Relaxed structures from a DFT study of S at the coincidence interface of Ir(111) with TiN(001)

They can include metastable forms and reference structures, such as a clean host or a free molecule. Learned potentials proposed many of the starting structures, and made any amorphous part.

A periodic cell (Ir95N44STi44), relaxed in r2SCAN with the first 38 atoms held:
184
Lattice="-2.7187 9.4178 0 -10.8748 0 0 0.2571 1.3973 22.3014" pbc="T T T"
N -5.937 3.401 18.472
N -7.629 5.966 18.516
N -6.96 10.257 18.512
N -11.836 6.86 18.606
N -2.69 9.404 18.612
N -8.371 1.734 18.723
N -9.361 8.602 18.7
Ti -6.284 1.342 18.767
Ti -10.405 1.964 18.813
N -1.811 2.458 18.809
Ti -3.92 2.897 18.772
Ti -7.946 3.894 18.773
N -10.057 4.355 18.791
Ti -1.383 4.905 18.84
N -3.48 5.051 18.765
Ti -5.589 5.459 18.767
Ti -9.641 6.406 18.839
Ti -3.129 7.415 18.84
N -5.197 7.61 18.753
Ti -7.311 8.134 18.844
Ti -11.398 8.884 18.81
Ti -4.929 9.83 18.854
Ir -3.888 4.589 20.838
Ir -7.953 2.192 20.867
Ir -2.466 2.212 20.887
Ir -9.377 4.56 20.905
Ir -5.247 6.966 20.889
Ir -9.305 9.245 20.907
Ir -5.199 2.216 21.119
Ir -6.604 4.586 21.119
Ir -7.972 6.931 21.127
Ir -6.56 9.273 21.144
Ir -10.712 6.916 21.18
Ir -2.5 6.92 21.243
Ir -12.048 9.262 21.243
Ir -3.856 9.263 21.194
Ir -10.679 2.202 21.27
Ir -1.155 4.558 21.277
Ir -8.264 2.35 0.946
Ir -9.615 9.41 0.935
Ir -5.505 2.382 0.977
Ir -2.81 2.359 1.042
Ir -9.614 4.711 1.036
Ir -6.865 4.725 0.993
Ir -4.174 4.729 1.01
Ir -8.247 7.072 1.015
Ir -5.513 7.093 1.041
Ir -6.866 9.461 1.003
Ir -10.935 2.372 1.124
Ir -1.423 4.708 1.141
Ir -10.949 7.089 1.093
Ir -2.781 7.058 1.135
Ir -12.304 9.444 1.107
Ir -4.156 9.426 1.091
Ir -6.879 1.58 3.197
Ir -4.18 1.584 3.232
Ir -8.224 3.929 3.213
Ir -5.531 3.931 3.215
Ir -6.88 6.289 3.211
Ir -5.538 8.642 3.249
Ir -8.244 8.657 3.213
Ir -9.565 1.589 3.295
Ir -1.439 1.574 3.264
Ir -10.921 3.938 3.309
Ir -2.815 3.924 3.259
Ir -12.292 6.285 3.304
Ir -9.572 6.29 3.272
Ir -4.179 6.278 3.257
Ir -2.783 8.643 3.281
Ir -10.935 8.654 3.275
Ir -2.803 0.793 5.431
Ir -2.783 5.499 5.449
Ir -4.157 7.851 5.433
Ir -10.936 0.803 5.471
Ir -8.217 0.799 5.525
Ir -5.545 0.799 5.452
Ir -6.889 3.146 5.482
Ir -4.178 3.146 5.451
Ir -9.566 3.155 5.522
Ir -1.428 3.152 5.457
Ir -10.922 5.514 5.521
Ir -8.242 5.496 5.49
Ir -5.54 5.497 5.451
Ir -12.288 7.869 5.495
Ir -9.594 7.863 5.505
Ir -6.903 7.856 5.452
Ir -2.812 2.358 7.62
Ir -4.158 4.722 7.6
Ir -1.42 4.719 7.645
Ir -5.538 7.061 7.616
Ir -2.8 7.073 7.633
Ir -4.159 9.415 7.61
Ir -6.892 9.45 7.607
Ir -10.94 2.368 7.654
Ir -5.53 2.376 7.674
Ir -6.876 4.705 7.699
Ir -8.245 7.066 7.693
Ir -12.306 9.43 7.699
Ir -8.175 2.38 7.842
Ir -9.548 4.723 7.821
Ir -10.936 7.088 7.791
Ir -9.593 9.432 7.782
Ir -4.14 1.531 9.81
Ir -1.417 1.564 9.841
Ir -2.699 3.88 9.816
Ir -6.897 6.319 9.848
Ir -4.191 6.345 9.827
Ir -5.555 8.635 9.822
Ir -2.858 8.64 9.848
Ir -9.633 1.528 9.902
Ir -10.983 3.9 9.871
Ir -12.381 6.263 9.855
Ir -8.212 8.627 9.908
Ir -6.855 1.482 10.167
Ir -11.06 8.603 10.188
Ir -8.259 3.873 10.261
S -4.88 4.215 10.3
Ir -9.633 6.257 10.258
Ti -1.742 2.668 12.146
Ti -5.137 7.588 12.141
Ti -3.443 5.117 12.189
N -6.348 1.305 12.306
Ti -8.469 1.74 12.268
Ti -5.886 3.371 12.346
Ti -10.2 4.261 12.309
Ti -7.625 5.986 12.288
Ti -11.928 6.875 12.299
Ti -9.373 8.568 12.264
N -11.477 8.96 12.333
Ti -2.791 9.563 12.266
Ti -6.803 10.121 12.257
N -8.04 3.855 12.363
N -9.75 6.411 12.381
N -7.236 8.075 12.521
N -4.805 9.821 12.543
N -10.562 2.206 12.57
N -3.795 2.947 12.579
N -1.377 4.708 12.596
N -5.579 5.565 12.58
N -3.086 7.227 12.573
Ti -6.312 1.261 14.432
N -5.93 3.395 14.417
N -9.39 8.556 14.434
N -6.913 10.247 14.441
N -8.412 1.708 14.454
Ti -10.531 2.125 14.543
Ti -3.766 2.926 14.477
Ti -8.067 3.856 14.455
N -10.138 4.29 14.526
Ti -1.36 4.741 14.547
Ti -5.519 5.553 14.492
N -7.664 5.976 14.456
Ti -9.766 6.422 14.464
N -11.863 6.845 14.473
Ti -3.088 7.308 14.5
N -5.172 7.682 14.547
Ti -7.278 8.112 14.467
Ti -11.498 8.97 14.477
N -2.711 9.417 14.468
Ti -4.802 9.826 14.506
N -1.733 2.549 14.594
N -3.454 5.117 14.565
Ti -5.933 3.389 16.531
N -6.312 1.272 16.569
Ti -8.39 1.694 16.581
N -3.819 2.979 16.639
N -8.037 3.838 16.578
N -5.543 5.549 16.631
Ti -7.667 6.029 16.581
N -9.746 6.428 16.608
Ti -11.832 6.878 16.612
N -7.281 8.114 16.634
Ti -9.377 8.587 16.569
N -11.47 8.991 16.613
Ti -2.726 9.407 16.623
Ti -6.917 10.202 16.581
N -10.508 2.147 16.701
Ti -1.725 2.56 16.746
Ti -10.137 4.259 16.682
N -1.348 4.684 16.722
Ti -3.443 5.127 16.689
N -3.093 7.257 16.682
Ti -5.185 7.671 16.665
N -4.822 9.81 16.674

A periodic cell (Ir95N44STi44), relaxed in r2SCAN with the first 38 atoms held:
184
Lattice="-2.7187 9.4178 0 -10.8748 0 0 0.2571 1.3973 22.3014" pbc="T T T"
N -5.937 3.401 18.472
N -7.629 5.966 18.516
N -6.96 10.257 18.512
N -11.836 6.86 18.606
N -2.69 9.404 18.612
N -8.371 1.734 18.723
N -9.361 8.602 18.7
Ti -6.284 1.342 18.767
Ti -10.405 1.964 18.813
N -1.811 2.458 18.809
Ti -3.92 2.897 18.772
Ti -7.946 3.894 18.773
N -10.057 4.355 18.791
Ti -1.383 4.905 18.84
N -3.48 5.051 18.765
Ti -5.589 5.459 18.767
Ti -9.641 6.406 18.839
Ti -3.129 7.415 18.84
N -5.197 7.61 18.753
Ti -7.311 8.134 18.844
Ti -11.398 8.884 18.81
Ti -4.929 9.83 18.854
Ir -3.888 4.589 20.838
Ir -7.953 2.192 20.867
Ir -2.466 2.212 20.887
Ir -9.377 4.56 20.905
Ir -5.247 6.966 20.889
Ir -9.305 9.245 20.907
Ir -5.199 2.216 21.119
Ir -6.604 4.586 21.119
Ir -7.972 6.931 21.127
Ir -6.56 9.273 21.144
Ir -10.712 6.916 21.18
Ir -2.5 6.92 21.243
Ir -12.048 9.262 21.243
Ir -3.856 9.263 21.194
Ir -10.679 2.202 21.27
Ir -1.155 4.558 21.277
Ir -9.62 9.406 0.93
Ir -8.268 2.345 0.954
Ir -2.812 2.35 1.038
Ir -5.512 2.373 0.98
Ir -9.617 4.702 1.036
Ir -6.87 4.718 0.993
Ir -4.179 4.72 1.013
Ir -8.253 7.062 1.015
Ir -5.517 7.086 1.04
Ir -6.872 9.456 1.009
Ir -10.943 2.366 1.13
Ir -1.426 4.7 1.143
Ir -10.955 7.084 1.095
Ir -2.787 7.052 1.135
Ir -12.305 9.438 1.117
Ir -4.16 9.417 1.1
Ir -6.888 1.575 3.217
Ir -4.188 1.569 3.233
Ir -8.235 3.924 3.221
Ir -5.537 3.922 3.213
Ir -6.892 6.28 3.215
Ir -8.251 8.638 3.202
Ir -9.577 1.58 3.302
Ir -1.446 1.568 3.27
Ir -10.929 3.93 3.315
Ir -2.823 3.913 3.26
Ir -12.289 6.277 3.3
Ir -9.586 6.285 3.273
Ir -4.185 6.268 3.257
Ir -10.939 8.641 3.287
Ir -5.547 8.632 3.255
Ir -2.792 8.629 3.287
Ir -2.811 0.78 5.435
Ir -4.181 3.131 5.445
Ir -5.55 5.483 5.447
Ir -2.792 5.483 5.441
Ir -6.906 7.846 5.447
Ir -4.158 7.835 5.434
Ir -8.233 0.78 5.522
Ir -5.55 0.774 5.466
Ir -0.068 0.786 5.476
Ir -9.58 3.141 5.531
Ir -6.899 3.126 5.466
Ir -1.437 3.143 5.464
Ir -10.931 5.499 5.541
Ir -8.245 5.487 5.517
Ir -12.292 7.849 5.507
Ir -9.586 7.833 5.542
Ir -2.804 2.336 7.621
Ir -4.181 4.711 7.625
Ir -2.803 7.049 7.622
Ir -5.506 7.062 7.59
Ir -6.892 9.417 7.621
Ir -4.171 9.403 7.614
Ir -10.959 2.35 7.664
Ir -5.536 2.349 7.656
Ir -6.878 4.647 7.676
Ir -1.444 4.699 7.659
Ir -12.316 9.402 7.713
Ir -9.61 9.418 7.732
Ir -8.208 2.338 7.849
Ir -9.556 4.695 7.837
Ir -8.197 6.992 7.825
Ir -10.936 7.063 7.831
Ir -4.169 1.563 9.834
Ir -1.453 1.554 9.846
Ir -5.478 3.876 9.827
Ir -2.811 3.903 9.847
Ir -4.159 6.234 9.808
Ir -5.577 8.612 9.85
Ir -2.913 8.606 9.848
Ir -9.683 1.5 9.906
Ir -11.039 3.866 9.872
Ir -1.582 6.253 9.881
S -7.018 6.798 9.909
Ir -8.318 8.713 9.915
Ir -6.88 1.58 10.215
Ir -11.08 8.617 10.202
Ir -8.33 3.843 10.279
Ir -9.778 6.222 10.291
Ti -1.74 2.675 12.146
Ti -3.433 5.131 12.107
Ti -2.777 9.562 12.244
Ti -6.813 10.11 12.233
N -6.336 1.303 12.336
Ti -8.492 1.737 12.291
Ti -5.88 3.36 12.269
Ti -10.203 4.272 12.299
Ti -7.614 5.99 12.337
Ti -11.931 6.879 12.325
Ti -5.092 7.635 12.3
Ti -9.378 8.575 12.287
N -11.478 8.967 12.35
N -8.053 3.864 12.369
N -9.747 6.414 12.388
N -5.561 5.572 12.479
N -7.235 8.058 12.522
N -4.799 9.845 12.548
N -10.563 2.213 12.577
N -3.816 3.018 12.553
N -1.378 4.717 12.6
N -3.071 7.244 12.572
Ti -6.311 1.285 14.442
N -5.922 3.414 14.424
Ti -8.063 3.861 14.445
N -7.656 5.973 14.428
N -9.388 8.562 14.443
N -6.908 10.257 14.433
N -8.412 1.716 14.456
Ti -10.53 2.132 14.547
Ti -3.777 2.946 14.46
N -10.137 4.295 14.53
Ti -1.369 4.736 14.549
Ti -5.497 5.502 14.468
Ti -9.771 6.418 14.457
N -11.859 6.848 14.482
Ti -3.076 7.314 14.518
N -5.164 7.69 14.516
Ti -7.276 8.127 14.467
Ti -11.498 8.983 14.487
N -2.71 9.425 14.473
Ti -4.798 9.858 14.503
N -1.736 2.562 14.587
N -3.455 5.124 14.571
Ti -5.929 3.392 16.537
N -6.308 1.276 16.571
Ti -8.392 1.7 16.584
N -3.82 2.982 16.635
N -8.037 3.84 16.575
N -5.544 5.553 16.612
Ti -7.655 6.028 16.565
N -9.744 6.429 16.606
Ti -11.831 6.882 16.613
Ti -5.188 7.668 16.635
N -7.28 8.116 16.629
Ti -9.369 8.587 16.57
N -11.468 8.994 16.615
Ti -2.73 9.412 16.626
Ti -6.913 10.209 16.58
N -10.509 2.152 16.704
Ti -1.725 2.564 16.748
Ti -10.135 4.261 16.687
N -1.348 4.686 16.722
Ti -3.449 5.129 16.688
N -3.092 7.26 16.681
N -4.822 9.817 16.673

A periodic cell (Ir95N44STi44), relaxed in r2SCAN with the first 38 atoms held:
184
Lattice="-2.7187 9.4178 0 -10.8748 0 0 0.2571 1.3973 22.3014" pbc="T T T"
N -5.937 3.401 18.472
N -7.629 5.966 18.516
N -6.96 10.257 18.512
N -11.836 6.86 18.606
N -2.69 9.404 18.612
N -8.371 1.734 18.723
N -9.361 8.602 18.7
Ti -6.284 1.342 18.767
Ti -10.405 1.964 18.813
N -1.811 2.458 18.809
Ti -3.92 2.897 18.772
Ti -7.946 3.894 18.773
N -10.057 4.355 18.791
Ti -1.383 4.905 18.84
N -3.48 5.051 18.765
Ti -5.589 5.459 18.767
Ti -9.641 6.406 18.839
Ti -3.129 7.415 18.84
N -5.197 7.61 18.753
Ti -7.311 8.134 18.844
Ti -11.398 8.884 18.81
Ti -4.929 9.83 18.854
Ir -3.888 4.589 20.838
Ir -7.953 2.192 20.867
Ir -2.466 2.212 20.887
Ir -9.377 4.56 20.905
Ir -5.247 6.966 20.889
Ir -9.305 9.245 20.907
Ir -5.199 2.216 21.119
Ir -6.604 4.586 21.119
Ir -7.972 6.931 21.127
Ir -6.56 9.273 21.144
Ir -10.712 6.916 21.18
Ir -2.5 6.92 21.243
Ir -12.048 9.262 21.243
Ir -3.856 9.263 21.194
Ir -10.679 2.202 21.27
Ir -1.155 4.558 21.277
Ir -8.267 2.358 0.948
Ir -9.616 9.418 0.936
Ir -5.51 2.387 0.979
Ir -2.815 2.367 1.037
Ir -9.616 4.717 1.038
Ir -6.868 4.73 0.996
Ir -4.18 4.737 1.002
Ir -8.25 7.074 1.013
Ir -5.517 7.101 1.048
Ir -6.869 9.468 1.004
Ir -10.937 2.379 1.122
Ir -1.428 4.715 1.139
Ir -10.953 7.094 1.087
Ir -2.788 7.063 1.137
Ir -4.159 9.432 1.092
Ir -12.304 9.452 1.107
Ir -6.881 1.59 3.205
Ir -4.185 1.592 3.232
Ir -8.228 3.942 3.22
Ir -5.535 3.941 3.21
Ir -6.889 6.299 3.221
Ir -8.245 8.658 3.203
Ir -5.544 8.653 3.25
Ir -9.569 1.602 3.29
Ir -1.446 1.588 3.258
Ir -2.823 3.935 3.255
Ir -10.928 3.951 3.307
Ir -12.287 6.297 3.296
Ir -9.582 6.307 3.266
Ir -4.179 6.287 3.266
Ir -10.935 8.664 3.277
Ir -2.786 8.661 3.282
Ir -2.816 0.807 5.428
Ir -4.185 3.161 5.444
Ir -2.796 5.51 5.434
Ir -4.17 7.86 5.427
Ir -10.945 0.812 5.459
Ir -8.223 0.805 5.511
Ir -5.551 0.813 5.466
Ir -9.581 3.166 5.511
Ir -6.897 3.166 5.487
Ir -1.44 3.169 5.453
Ir -10.938 5.523 5.534
Ir -8.261 5.502 5.52
Ir -5.556 5.513 5.452
Ir -12.3 7.872 5.489
Ir -9.599 7.865 5.512
Ir -6.915 7.872 5.459
Ir -10.983 2.359 7.63
Ir -2.79 2.386 7.633
Ir -4.166 4.744 7.604
Ir -5.54 7.103 7.614
Ir -2.814 7.086 7.617
Ir -4.164 9.427 7.598
Ir -6.896 9.467 7.617
Ir -8.212 2.358 7.746
Ir -5.536 2.388 7.686
Ir -6.899 4.713 7.739
Ir -1.466 4.741 7.665
Ir -8.257 7.072 7.727
Ir -12.316 9.441 7.681
Ir -10.963 7.101 7.804
Ir -9.605 9.434 7.78
Ir -9.632 4.707 7.867
Ir -4.119 1.587 9.834
Ir -1.463 1.577 9.83
Ir -5.398 3.95 9.846
Ir -2.778 3.951 9.829
Ir -4.163 6.306 9.818
Ir -5.536 8.671 9.821
Ir -2.849 8.67 9.839
Ir -9.632 1.574 9.871
S -10.281 3.875 9.945
Ir -6.814 6.347 9.859
Ir -1.538 6.333 9.855
Ir -8.203 8.672 9.902
Ir -6.783 1.564 10.196
Ir -11.022 8.675 10.184
Ir -9.596 6.372 10.292
Ir -8.021 4.011 10.375
Ti -1.786 2.623 12.15
Ti -3.435 5.129 12.106
Ti -5.132 7.572 12.121
Ti -2.795 9.546 12.247
Ti -6.828 10.086 12.248
N -6.331 1.288 12.324
Ti -8.463 1.677 12.297
Ti -5.859 3.35 12.296
Ti -7.603 5.996 12.329
Ti -11.906 6.876 12.286
Ti -9.354 8.532 12.27
N -11.477 8.958 12.333
N -8.039 3.829 12.437
N -9.749 6.397 12.395
N -10.571 2.217 12.527
Ti -10.207 4.273 12.478
N -1.33 4.674 12.53
N -7.23 8.043 12.529
N -4.811 9.825 12.539
N -3.818 2.995 12.553
N -5.518 5.529 12.56
N -3.086 7.228 12.567
Ti -6.306 1.253 14.446
N -5.913 3.396 14.441
N -9.384 8.548 14.439
N -6.908 10.242 14.435
N -8.41 1.695 14.453
Ti -10.532 2.116 14.536
Ti -3.773 2.936 14.472
Ti -8.024 3.837 14.459
N -10.137 4.278 14.534
Ti -1.389 4.739 14.548
Ti -5.495 5.517 14.488
N -7.645 5.968 14.462
Ti -9.763 6.437 14.478
N -11.863 6.838 14.471
Ti -3.086 7.307 14.487
N -5.165 7.678 14.547
Ti -7.254 8.111 14.481
Ti -11.496 8.964 14.488
N -2.714 9.41 14.464
Ti -4.805 9.825 14.496
N -1.736 2.548 14.581
N -3.44 5.111 14.569
Ti -5.925 3.378 16.544
N -6.307 1.269 16.572
Ti -8.395 1.687 16.58
N -3.818 2.975 16.635
N -8.031 3.833 16.582
N -5.536 5.549 16.633
Ti -7.657 6.024 16.58
N -9.743 6.426 16.61
Ti -11.834 6.877 16.611
N -7.276 8.11 16.636
Ti -9.372 8.58 16.574
N -11.47 8.987 16.615
Ti -2.727 9.412 16.622
Ti -6.91 10.203 16.581
N -10.508 2.138 16.694
Ti -1.723 2.554 16.738
Ti -10.134 4.259 16.654
N -1.349 4.683 16.708
Ti -3.441 5.125 16.691
N -3.091 7.254 16.681
Ti -5.18 7.666 16.665
N -4.82 9.81 16.672

A slab (Ir96N44STi44), relaxed in r2SCAN with the first 38 atoms held:
185
Lattice="-2.7187 9.4178 0 -10.8748 0 0 0 0 32.82" pbc="T T F"
N -5.937 3.401 12.62
N -4.242 0.839 12.66
N -7.629 5.966 12.664
N -11.836 6.86 12.755
N -9.361 8.602 12.848
N -13.565 9.404 12.761
Ti -6.284 1.342 12.916
N -8.371 1.734 12.872
Ti -3.92 2.897 12.92
Ti -7.946 3.894 12.921
N -10.057 4.355 12.94
N -3.48 5.051 12.913
Ti -5.589 5.459 12.915
N -5.197 7.61 12.901
Ti -2.211 0.412 13.002
Ti -10.405 1.964 12.961
N -1.811 2.458 12.957
Ti -12.258 4.905 12.988
Ti -9.641 6.406 12.987
Ti -3.129 7.415 12.988
Ti -7.311 8.134 12.992
Ti -11.398 8.884 12.959
Ir -7.953 2.192 15.015
Ir -2.466 2.212 15.036
Ir -3.888 4.589 14.987
Ir -5.247 6.966 15.037
Ir -9.377 4.56 15.053
Ir -9.305 9.245 15.056
Ir -5.199 2.216 15.267
Ir -6.604 4.586 15.267
Ir -10.712 6.916 15.329
Ir -7.972 6.931 15.275
Ir -6.56 9.273 15.293
Ir -3.856 9.263 15.343
Ir -10.679 2.202 15.418
Ir -12.03 4.558 15.425
Ir -2.5 6.92 15.391
Ir -12.048 9.262 15.391
N -2.087 0.416 6.53
N -6.296 1.272 6.501
N -10.503 2.132 6.549
N -3.81 2.982 6.517
N -8.035 3.84 6.512
N -5.548 5.547 6.508
N -9.761 6.404 6.523
N -3.079 7.26 6.536
N -7.28 8.118 6.506
N -11.489 8.979 6.527
Ti -5.921 3.412 6.642
N -12.223 4.691 6.552
Ti -7.662 5.972 6.65
Ti -4.181 0.847 6.651
Ti -8.406 1.704 6.686
Ti -1.714 2.559 6.711
Ti -10.137 4.264 6.706
Ti -3.439 5.116 6.698
Ti -11.859 6.832 6.688
Ti -5.176 7.682 6.682
Ti -9.388 8.551 6.671
Ti -13.587 9.408 6.689
N -4.193 0.841 8.609
Ti -6.299 1.264 8.638
N -5.923 3.41 8.591
Ti -8.029 3.843 8.649
Ti -5.545 5.556 8.646
N -7.652 5.979 8.61
N -11.856 6.836 8.649
Ti -7.28 8.117 8.639
N -9.382 8.545 8.644
Ti -2.093 0.407 8.669
N -8.4 1.698 8.658
Ti -10.502 2.129 8.705
N -1.719 2.552 8.704
Ti -3.815 2.98 8.654
N -10.13 4.269 8.692
Ti -12.226 4.692 8.708
N -3.447 5.124 8.681
Ti -9.752 6.414 8.662
Ti -3.083 7.264 8.682
N -5.181 7.693 8.662
Ti -11.484 8.976 8.673
N -13.585 9.403 8.65
Ti -4.189 0.826 10.708
Ti -8.387 1.713 10.732
Ti -5.921 3.412 10.676
Ti -7.657 5.994 10.71
Ti -11.842 6.85 10.745
Ti -9.366 8.564 10.72
Ti -2.724 9.4 10.749
N -2.099 0.401 10.814
N -6.306 1.269 10.756
N -10.5 2.134 10.847
Ti -1.73 2.545 10.841
N -3.814 2.978 10.778
N -8.036 3.839 10.771
Ti -10.124 4.279 10.81
Ti -3.449 5.107 10.776
N -5.542 5.549 10.769
N -9.745 6.418 10.8
N -3.091 7.262 10.819
Ti -5.192 7.667 10.751
N -7.28 8.117 10.781
N -11.469 8.982 10.799
N -12.222 4.69 10.858
Ir -6.646 1.391 17.387
Ir -8.013 3.749 17.401
Ir -5.255 3.78 17.436
Ir -3.897 1.443 17.459
Ir -1.193 1.409 17.543
Ir -2.563 3.759 17.486
Ir -9.366 6.104 17.483
Ir -6.613 6.12 17.45
Ir -3.926 6.13 17.465
Ir -10.704 8.486 17.536
Ir -7.993 8.466 17.47
Ir -5.259 8.494 17.497
Ir -9.339 1.423 17.555
Ir -10.69 3.768 17.574
Ir -12.055 6.108 17.587
Ir -2.542 8.46 17.583
Ir -10.699 0.631 19.732
Ir -7.969 0.634 19.716
Ir -5.268 0.632 19.657
Ir -2.564 0.632 19.71
Ir -9.325 2.99 19.737
Ir -6.625 2.98 19.651
Ir -3.922 2.986 19.693
Ir -1.198 2.984 19.715
Ir -7.977 5.333 19.667
Ir -5.275 5.333 19.679
Ir -2.567 5.331 19.714
Ir -12.045 7.687 19.741
Ir -9.332 7.69 19.702
Ir -6.63 7.692 19.674
Ir -3.926 7.684 19.719
Ir -10.685 5.337 19.75
Ir -10.706 2.202 21.936
Ir -7.976 2.196 21.928
Ir -5.273 2.2 21.921
Ir -2.551 2.199 21.924
Ir -9.335 4.549 21.945
Ir -6.625 4.549 21.927
Ir -12.066 4.557 21.942
Ir -3.915 4.556 21.925
Ir -7.978 6.903 21.934
Ir -5.272 6.908 21.916
Ir -2.551 6.906 21.931
Ir -12.063 9.27 21.94
Ir -9.336 9.26 21.929
Ir -6.629 9.267 21.915
Ir -3.909 9.259 21.939
Ir -10.702 6.913 21.952
Ir -9.341 1.418 24.139
Ir -6.624 1.409 24.135
Ir -3.916 1.411 24.128
Ir -1.194 1.421 24.13
Ir -5.273 3.766 24.133
Ir -2.553 3.771 24.131
Ir -9.339 6.121 24.132
Ir -6.639 6.115 24.143
Ir -3.915 6.119 24.14
Ir -7.991 8.464 24.144
Ir -5.282 8.47 24.126
Ir -2.545 8.471 24.127
Ir -10.7 3.779 24.151
Ir -7.986 3.775 24.155
Ir -12.054 6.119 24.153
Ir -10.691 8.467 24.154
Ir -10.717 0.629 26.3
Ir -7.987 0.633 26.311
Ir -5.261 0.631 26.308
Ir -2.55 0.632 26.298
Ir -9.347 2.938 26.304
Ir -6.618 2.975 26.315
Ir -3.912 2.972 26.304
Ir -1.203 2.978 26.305
Ir -5.26 5.323 26.307
Ir -2.561 5.339 26.308
Ir -12.106 7.715 26.299
Ir -6.591 7.703 26.299
Ir -3.914 7.696 26.3
Ir -10.751 5.316 26.396
Ir -7.944 5.308 26.401
Ir -9.342 7.738 26.4
S -9.348 6.119 28.017

A slab (Ir96N44STi44), relaxed in r2SCAN with the first 38 atoms held:
185
Lattice="-2.7187 9.4178 0 -10.8748 0 0 0 0 32.82" pbc="T T F"
N -5.937 3.401 12.62
N -4.242 0.839 12.66
N -7.629 5.966 12.664
N -11.836 6.86 12.755
N -9.361 8.602 12.848
N -13.565 9.404 12.761
Ti -6.284 1.342 12.916
N -8.371 1.734 12.872
Ti -3.92 2.897 12.92
Ti -7.946 3.894 12.921
N -10.057 4.355 12.94
N -3.48 5.051 12.913
Ti -5.589 5.459 12.915
N -5.197 7.61 12.901
Ti -2.211 0.412 13.002
Ti -10.405 1.964 12.961
N -1.811 2.458 12.957
Ti -12.258 4.905 12.988
Ti -9.641 6.406 12.987
Ti -3.129 7.415 12.988
Ti -7.311 8.134 12.992
Ti -11.398 8.884 12.959
Ir -7.953 2.192 15.015
Ir -2.466 2.212 15.036
Ir -3.888 4.589 14.987
Ir -5.247 6.966 15.037
Ir -9.377 4.56 15.053
Ir -9.305 9.245 15.056
Ir -5.199 2.216 15.267
Ir -6.604 4.586 15.267
Ir -10.712 6.916 15.329
Ir -7.972 6.931 15.275
Ir -6.56 9.273 15.293
Ir -3.856 9.263 15.343
Ir -10.679 2.202 15.418
Ir -12.03 4.558 15.425
Ir -2.5 6.92 15.391
Ir -12.048 9.262 15.391
N -2.086 0.416 6.53
N -6.295 1.272 6.501
N -10.502 2.132 6.549
N -3.81 2.983 6.518
N -8.034 3.84 6.512
N -5.547 5.548 6.509
N -9.76 6.404 6.523
N -3.079 7.26 6.537
N -7.28 8.118 6.506
N -11.489 8.979 6.527
Ti -5.92 3.412 6.643
N -12.223 4.691 6.553
Ti -4.181 0.847 6.652
Ti -8.406 1.705 6.686
Ti -1.713 2.559 6.711
Ti -10.136 4.265 6.707
Ti -3.438 5.116 6.699
Ti -7.661 5.973 6.651
Ti -11.858 6.832 6.688
Ti -5.175 7.682 6.683
Ti -9.387 8.551 6.672
Ti -13.587 9.409 6.689
N -4.192 0.841 8.61
Ti -6.299 1.264 8.638
N -5.922 3.41 8.592
Ti -8.029 3.843 8.649
Ti -5.544 5.556 8.647
N -7.652 5.979 8.61
N -11.856 6.836 8.649
Ti -7.279 8.118 8.639
N -9.382 8.545 8.644
Ti -2.093 0.408 8.669
N -8.4 1.699 8.658
Ti -10.502 2.129 8.705
N -1.718 2.552 8.704
Ti -3.814 2.98 8.655
N -10.13 4.269 8.693
Ti -12.225 4.692 8.708
N -3.446 5.124 8.681
Ti -9.752 6.415 8.663
Ti -3.083 7.265 8.683
N -5.181 7.693 8.663
Ti -11.484 8.976 8.674
N -13.585 9.403 8.651
Ti -4.188 0.826 10.709
Ti -8.388 1.713 10.732
Ti -5.922 3.412 10.676
Ti -7.657 5.995 10.711
Ti -11.841 6.851 10.745
Ti -9.365 8.564 10.72
Ti -2.724 9.4 10.75
N -2.099 0.401 10.815
N -6.306 1.269 10.757
N -10.5 2.134 10.847
Ti -1.73 2.545 10.841
N -3.814 2.978 10.778
N -8.036 3.839 10.771
Ti -10.124 4.278 10.811
Ti -3.449 5.107 10.776
N -5.541 5.549 10.769
N -9.745 6.418 10.8
N -3.091 7.263 10.819
Ti -5.192 7.667 10.751
N -7.28 8.117 10.782
N -11.469 8.982 10.799
N -12.222 4.69 10.859
Ir -6.646 1.392 17.387
Ir -8.015 3.749 17.401
Ir -5.255 3.78 17.436
Ir -3.898 1.443 17.459
Ir -1.195 1.412 17.537
Ir -2.564 3.761 17.488
Ir -9.366 6.104 17.484
Ir -6.615 6.119 17.452
Ir -3.927 6.129 17.463
Ir -10.705 8.485 17.533
Ir -7.993 8.466 17.468
Ir -5.258 8.493 17.5
Ir -9.338 1.422 17.555
Ir -10.691 3.768 17.575
Ir -12.055 6.11 17.591
Ir -2.544 8.458 17.583
Ir -10.702 0.635 19.727
Ir -7.969 0.636 19.716
Ir -5.269 0.633 19.656
Ir -2.564 0.633 19.706
Ir -9.326 2.986 19.741
Ir -6.627 2.979 19.651
Ir -3.923 2.985 19.694
Ir -1.199 2.982 19.716
Ir -7.98 5.33 19.669
Ir -5.278 5.33 19.68
Ir -2.565 5.328 19.713
Ir -12.045 7.691 19.746
Ir -9.332 7.69 19.7
Ir -6.632 7.693 19.676
Ir -3.927 7.684 19.717
Ir -10.685 5.335 19.753
Ir -10.704 2.203 21.947
Ir -7.978 2.198 21.94
Ir -5.273 2.202 21.921
Ir -2.554 2.199 21.923
Ir -6.623 4.549 21.932
Ir -12.069 4.557 21.948
Ir -9.336 4.554 21.947
Ir -3.916 4.555 21.926
Ir -7.983 6.901 21.938
Ir -5.268 6.913 21.904
Ir -2.561 6.908 21.919
Ir -12.061 9.252 21.924
Ir -9.339 9.261 21.927
Ir -6.634 9.261 21.92
Ir -3.908 9.265 21.93
Ir -10.699 6.907 21.956
Ir -9.345 1.419 24.144
Ir -6.628 1.412 24.137
Ir -3.914 1.412 24.124
Ir -1.192 1.418 24.131
Ir -5.276 3.766 24.14
Ir -2.551 3.77 24.138
Ir -12.06 6.121 24.146
Ir -6.634 6.113 24.136
Ir -3.916 6.119 24.133
Ir -10.703 8.477 24.146
Ir -7.986 8.468 24.135
Ir -5.275 8.469 24.126
Ir -2.55 8.475 24.129
Ir -10.699 3.771 24.153
Ir -7.99 3.769 24.155
Ir -9.342 6.111 24.159
Ir -10.713 0.624 26.299
Ir -7.99 0.629 26.31
Ir -5.263 0.619 26.309
Ir -2.553 0.619 26.3
Ir -6.582 2.949 26.316
Ir -3.911 2.983 26.307
Ir -1.241 2.956 26.308
Ir -5.267 5.331 26.304
Ir -2.555 5.345 26.304
Ir -12.076 7.69 26.303
Ir -9.343 7.746 26.315
Ir -6.622 7.68 26.302
Ir -3.915 7.699 26.3
Ir -9.351 2.94 26.396
Ir -10.743 5.36 26.392
Ir -7.951 5.351 26.399
S -9.352 4.551 28.026
